Relaxed structures: Fm-3m Ag(111) on R-3 CaPtF6(01-12)

4 cells of Ag(111) on 1 of CaPtF6(01-12), with [1-21] along [2-1-10]; the film is strained by +1.4% and +0.1% in the plane and −0.4% along its normal. The learned potential PET-MAD placed the film on the substrate, for up to three pairs of terminations. DFT then relaxed up to 6 Å on each side of the interface, with the rest of the substrate held and the rest of the film rigid, and the same atoms of each slab alone.

The interface (20 Ag, 5 Ca, 30 F and 5 Pt atoms), relaxed in r2SCAN+rVV10:
60
Lattice="5.0675 0 0 0 5.7775 0 0 0 43.2" pbc="T T F"
F 3.464 0.218 6.669
F 1.065 0.809 7.738
F 1.885 3.914 7.686
Pt 2.625 5.602 8.333
Ca 0.141 2.684 8.461
F 4.182 4.605 8.915
F 3.348 1.51 8.976
F 1.783 5.184 10.072
F 0.885 2.327 10.495
F 3.521 2.965 11.527
F 4.359 0.303 11.567
Pt 0 1.999 12.194
Ca 2.534 4.888 12.194
F 0.708 3.704 12.812
F 1.564 1.044 12.853
F 4.212 1.666 13.911
F 3.389 4.555 14.261
F 0.97 5.176 15.319
F 1.825 2.516 15.359
Ca 0 1.333 15.978
Pt 2.534 4.221 15.978
F 3.242 0.149 16.597
F 4.098 3.267 16.637
F 1.678 3.888 17.695
F 0.856 1 18.045
F 3.504 1.621 19.103
F 4.359 4.739 19.144
Pt 5.051 0.676 19.751
Ca 2.574 3.546 19.811
F 0.716 2.365 20.364
F 1.457 5.421 20.5
F 4.149 0.482 21.449
F 3.455 3.531 21.812
Ca 4.901 4.781 22.949
F 1.821 0.303 23.165
F 0.952 2.88 23.292
Pt 2.56 1.958 23.845
F 4.188 0.908 24.296
F 3.396 3.675 24.519
F 0.685 4.775 25.123
Ag 4.865 0.616 26.514
Ag 2.26 1.995 26.517
Ag 2.46 4.941 26.468
Ag 4.81 3.356 26.558
Ag 3.187 0.594 28.812
Ag 0.642 2.036 28.845
Ag 3.166 3.492 28.821
Ag 0.66 4.931 28.797
Ag 1.497 0.606 31.157
Ag 4.031 2.05 31.157
Ag 1.497 3.494 31.157
Ag 4.031 4.939 31.157
Ag 4.879 0.602 33.495
Ag 2.345 2.047 33.495
Ag 4.879 3.491 33.495
Ag 2.345 4.935 33.495
Ag 3.194 0.605 35.842
Ag 0.66 2.05 35.842
Ag 3.194 3.494 35.842
Ag 0.66 4.938 35.842

The slab of R-3 CaPtF6(01-12) alone (5 Ca, 30 F and 5 Pt atoms), relaxed in r2SCAN+rVV10:
40
Lattice="5.0675 0 0 0 5.7775 0 0 0 32" pbc="T T F"
F 3.464 0.218 6.692
F 1.885 3.914 7.71
F 1.065 0.809 7.761
Pt 2.625 5.602 8.356
Ca 0.141 2.684 8.484
F 4.182 4.605 8.938
F 3.348 1.51 9
F 1.783 5.184 10.095
F 0.885 2.327 10.518
F 4.359 0.303 11.591
F 3.521 2.965 11.551
Pt 0 1.999 12.217
Ca 2.534 4.888 12.217
F 0.708 3.704 12.836
F 1.564 1.044 12.876
F 4.212 1.666 13.934
F 3.389 4.555 14.284
F 0.97 5.176 15.342
F 1.825 2.516 15.383
Ca 0 1.333 16.001
Pt 2.534 4.221 16.001
F 3.242 0.149 16.62
F 4.098 3.267 16.661
F 1.678 3.888 17.718
F 0.856 1 18.069
F 3.504 1.621 19.126
F 4.359 4.739 19.167
Pt 5.062 0.665 19.77
Ca 2.541 3.55 19.798
F 0.701 2.364 20.384
F 1.544 5.481 20.427
F 4.19 0.335 21.474
F 3.303 3.259 21.889
F 1.712 1.16 22.974
F 0.887 3.846 23.025
Ca 4.938 5.756 23.522
Pt 2.441 2.844 23.617
F 3.995 1.855 24.215
F 3.18 4.529 24.267
F 1.586 2.45 25.271

The strained slab of Fm-3m Ag(111) alone (20 Ag atoms), relaxed in r2SCAN+rVV10:
20
Lattice="5.0675 0 0 0 5.7775 0 0 0 22.4" pbc="T T F"
Ag 1.424 0.27 6.526
Ag 3.958 1.716 6.522
Ag 1.427 3.157 6.517
Ag 3.96 4.603 6.521
Ag 4.818 0.273 8.867
Ag 2.284 1.719 8.869
Ag 4.819 3.162 8.868
Ag 2.283 4.604 8.866
Ag 3.147 0.273 11.199
Ag 0.613 1.717 11.199
Ag 3.147 3.161 11.199
Ag 0.613 4.606 11.199
Ag 1.461 0.269 13.537
Ag 3.995 1.714 13.537
Ag 1.461 3.158 13.537
Ag 3.995 4.602 13.537
Ag 4.844 0.272 15.883
Ag 2.31 1.716 15.883
Ag 4.844 3.161 15.883
Ag 2.31 4.605 15.883
